Relaxed surfaces of CaPd5Ge2 (I4/mmm)

Miller indices refer to the conventional cell with roughly a = 4.2 Å, c = 14.7 Å. A slab's termination, or an adsorbate's site, needn't be the most stable one. Unless it was free, the lattice is the bulk crystal's, which may come from another functional.

A (001) slab with H added as an adsorbate (4 Ca, 8 Ge, 1 H and 20 Pd atoms), relaxed in r2SCAN with the first 16 atoms held:
33
Lattice="4.2453 4.2453 0 -4.2453 4.2453 0 0 0 29.2454" pbc="T T F"
Ge 0 0 6.58
Ge 0 4.245 6.58
Pd 0 2.123 7.723
Pd -2.123 4.245 7.723
Pd 2.123 4.245 7.723
Pd 0 6.368 7.723
Pd 0 0 9.747
Ca -2.123 2.123 9.738
Ca 2.123 2.123 9.738
Pd 0 4.245 9.747
Pd 0 2.123 11.877
Pd -2.123 4.245 11.877
Pd 2.123 4.245 11.877
Pd 0 6.368 11.877
Ge 0 0 13.28
Ge 0 4.245 13.28
Ge 2.123 2.123 13.445
Ge -2.123 2.123 13.463
Pd 0.002 2.123 14.863
Pd -2.123 4.247 14.863
Pd 2.123 4.243 14.863
Pd -0.002 6.368 14.863
Pd 2.123 2.123 16.95
Ca 0 0 16.994
Pd -2.123 2.123 17.007
Ca 0 4.245 16.994
Pd 0.046 2.123 19.006
Pd 2.123 4.199 19.006
Pd -2.123 4.291 19.006
Pd -0.046 6.368 19.007
Ge -2.123 2.123 20.03
Ge 2.122 2.123 20.249
H 2.122 2.123 21.787

A (001) slab with H added as an adsorbate (4 Ca, 8 Ge, 1 H and 20 Pd atoms), relaxed in r2SCAN with the first 16 atoms held:
33
Lattice="4.2453 4.2453 0 -4.2453 4.2453 0 0 0 29.2454" pbc="T T F"
Ge 0 0 6.58
Ge 0 4.245 6.58
Pd 0 2.123 7.723
Pd -2.123 4.245 7.723
Pd 2.123 4.245 7.723
Pd 0 6.368 7.723
Pd 0 0 9.747
Ca -2.123 2.123 9.738
Ca 2.123 2.123 9.738
Pd 0 4.245 9.747
Pd 0 2.123 11.877
Pd -2.123 4.245 11.877
Pd 2.123 4.245 11.877
Pd 0 6.368 11.877
Ge 0 0 13.28
Ge 0 4.245 13.28
Ge -2.122 2.123 13.471
Ge 2.121 2.121 13.472
Pd -0.002 2.128 14.867
Pd -2.117 4.244 14.867
Pd 2.117 4.244 14.862
Pd -0.001 6.362 14.862
Ca 0 0 16.969
Pd 2.117 2.117 17.003
Ca 0.003 4.249 17.016
Pd 2.115 6.361 17.009
Pd -0.007 2.122 19.042
Pd -2.123 4.238 19.042
Pd 2.147 4.244 19.117
Pd -0.001 6.393 19.117
H 3.893 3.893 19.271
Ge -2.098 2.147 20.305
Ge 2.074 2.074 20.31

A (001) slab with H added as an adsorbate (4 Ca, 8 Ge, 1 H and 20 Pd atoms), relaxed in r2SCAN with the first 16 atoms held:
33
Lattice="4.2453 4.2453 0 -4.2453 4.2453 0 0 0 29.2454" pbc="T T F"
Ge 0 0 6.58
Ge 0 4.245 6.58
Pd 0 2.123 7.723
Pd -2.123 4.245 7.723
Pd 2.123 4.245 7.723
Pd 0 6.368 7.723
Pd 0 0 9.747
Ca -2.123 2.123 9.738
Ca 2.123 2.123 9.738
Pd 0 4.245 9.747
Pd 0 2.123 11.877
Pd -2.123 4.245 11.877
Pd 2.123 4.245 11.877
Pd 0 6.368 11.877
Ge 0 0 13.28
Ge 0 4.245 13.28
Ge -2.123 2.123 13.476
Ge 2.123 2.123 13.476
Pd 0 2.137 14.867
Pd -2.108 4.245 14.867
Pd 2.108 4.245 14.867
Pd 0 6.353 14.867
Ca 0 0 16.933
Pd -2.123 2.123 17.014
Pd 2.123 2.123 17.014
Ca 0 4.245 17.057
Pd 0 2.051 19.101
Pd -2.194 4.245 19.101
Pd 2.194 4.245 19.101
Pd 0 6.439 19.101
H 0 0 19.258
Ge -2.123 2.123 20.323
Ge 2.123 2.123 20.323

A (001) slab with S added as an adsorbate (4 Ca, 8 Ge, 20 Pd and 1 S atoms), relaxed in r2SCAN with the first 16 atoms held:
33
Lattice="4.2453 4.2453 0 -4.2453 4.2453 0 0 0 29.2454" pbc="T T F"
Ge 0 0 6.58
Ge 0 4.245 6.58
Pd 0 2.123 7.723
Pd -2.123 4.245 7.723
Pd 2.123 4.245 7.723
Pd 0 6.368 7.723
Pd 0 0 9.747
Ca -2.123 2.123 9.738
Ca 2.123 2.123 9.738
Pd 0 4.245 9.747
Pd 0 2.123 11.877
Pd -2.123 4.245 11.877
Pd 2.123 4.245 11.877
Pd 0 6.368 11.877
Ge 0 0 13.28
Ge 0 4.245 13.28
Ge -2.119 6.368 13.436
Ge -2.122 2.123 13.487
Pd 0.019 2.123 14.87
Pd 2.119 4.24 14.867
Pd -2.126 4.25 14.867
Pd -0.016 6.368 14.871
Pd -2.118 2.123 16.943
Pd 2.102 2.123 16.999
Ca -0.01 4.245 16.997
Ca 4.235 4.245 16.997
Pd -0.156 2.123 19.031
Pd -2.132 4.152 18.976
Pd 2.113 4.338 18.976
Pd 0.093 6.368 19.012
Ge -2.101 6.368 19.951
Ge 2.078 6.368 20.46
S 0.554 2.123 21.437

A (001) slab with S added as an adsorbate (4 Ca, 8 Ge, 20 Pd and 1 S atoms), relaxed in r2SCAN with the first 16 atoms held:
33
Lattice="4.2453 4.2453 0 -4.2453 4.2453 0 0 0 29.2454" pbc="T T F"
Ge 0 0 6.58
Ge 0 4.245 6.58
Pd 0 2.123 7.723
Pd -2.123 4.245 7.723
Pd 2.123 4.245 7.723
Pd 0 6.368 7.723
Pd 0 0 9.747
Ca -2.123 2.123 9.738
Ca 2.123 2.123 9.738
Pd 0 4.245 9.747
Pd 0 2.123 11.877
Pd -2.123 4.245 11.877
Pd 2.123 4.245 11.877
Pd 0 6.368 11.877
Ge 0 0 13.28
Ge 0 4.245 13.28
Ge 2.123 2.127 13.461
Ge 2.123 6.363 13.461
Pd 0 2.123 14.865
Pd -2.123 4.245 14.862
Pd 2.123 4.245 14.88
Pd 0 6.368 14.865
Pd 2.123 2.127 16.968
Ca -4.203 4.245 17.005
Ca -0.042 4.245 17.005
Pd 2.123 6.364 16.968
Pd 2.123 4.245 18.919
Pd 0 2.122 18.985
Pd 0 6.368 18.985
Pd -2.122 4.245 19.121
Ge 2.123 2.191 20.246
Ge 2.123 6.3 20.246
S 2.116 4.245 21.448

A (001) slab with S added as an adsorbate (4 Ca, 8 Ge, 20 Pd and 1 S atoms), relaxed in r2SCAN with the first 16 atoms held:
33
Lattice="4.2453 4.2453 0 -4.2453 4.2453 0 0 0 29.2454" pbc="T T F"
Ge 0 0 6.58
Ge 0 4.245 6.58
Pd 0 2.123 7.723
Pd -2.123 4.245 7.723
Pd 2.123 4.245 7.723
Pd 0 6.368 7.723
Pd 0 0 9.747
Ca -2.123 2.123 9.738
Ca 2.123 2.123 9.738
Pd 0 4.245 9.747
Pd 0 2.123 11.877
Pd -2.123 4.245 11.877
Pd 2.123 4.245 11.877
Pd 0 6.368 11.877
Ge 0 0 13.28
Ge 0 4.245 13.28
Ge -2.123 2.123 13.429
Ge 2.123 2.123 13.449
Pd -0.007 2.122 14.86
Pd -2.123 4.239 14.86
Pd 2.122 4.252 14.86
Pd 0.006 6.368 14.86
Pd 2.123 2.123 16.905
Ca 0 0.001 16.989
Ca 0 4.244 16.989
Pd 2.121 6.368 16.987
Pd 0.15 2.122 18.986
Pd 2.122 4.096 18.986
Pd -2.122 4.394 18.986
Pd -0.149 6.368 18.986
Ge -2.122 2.123 19.656
Ge -2.121 6.368 20.487
S 2.117 2.122 22.52

A (001) slab (4 Ca, 8 Ge and 20 Pd atoms), relaxed in r2SCAN with the first 16 atoms held:
32
Lattice="4.2453 4.2453 0 -4.2453 4.2453 0 0 0 29.2454" pbc="T T F"
Ge 0 0 6.58
Ge 0 4.245 6.58
Pd 0 2.123 7.723
Pd -2.123 4.245 7.723
Pd 2.123 4.245 7.723
Pd 0 6.368 7.723
Pd 0 0 9.747
Ca -2.123 2.123 9.738
Ca 2.123 2.123 9.738
Pd 0 4.245 9.747
Pd 0 2.123 11.877
Pd -2.123 4.245 11.877
Pd 2.123 4.245 11.877
Pd 0 6.368 11.877
Ge 0 0 13.28
Ge 0 4.245 13.28
Ge -2.123 2.123 13.444
Ge 2.123 2.123 13.47
Pd -0.004 2.122 14.863
Pd -2.123 4.242 14.863
Pd 2.122 4.249 14.863
Pd 0.004 6.368 14.863
Pd 2.123 2.123 16.946
Ca 0 0 17.018
Pd -2.123 2.122 16.973
Ca 0 4.245 17.018
Pd 0.167 2.122 19.056
Pd 2.122 4.078 19.056
Pd -2.122 4.412 19.056
Pd -0.167 6.368 19.056
Ge -2.123 2.123 19.599
Ge 2.123 2.123 20.57
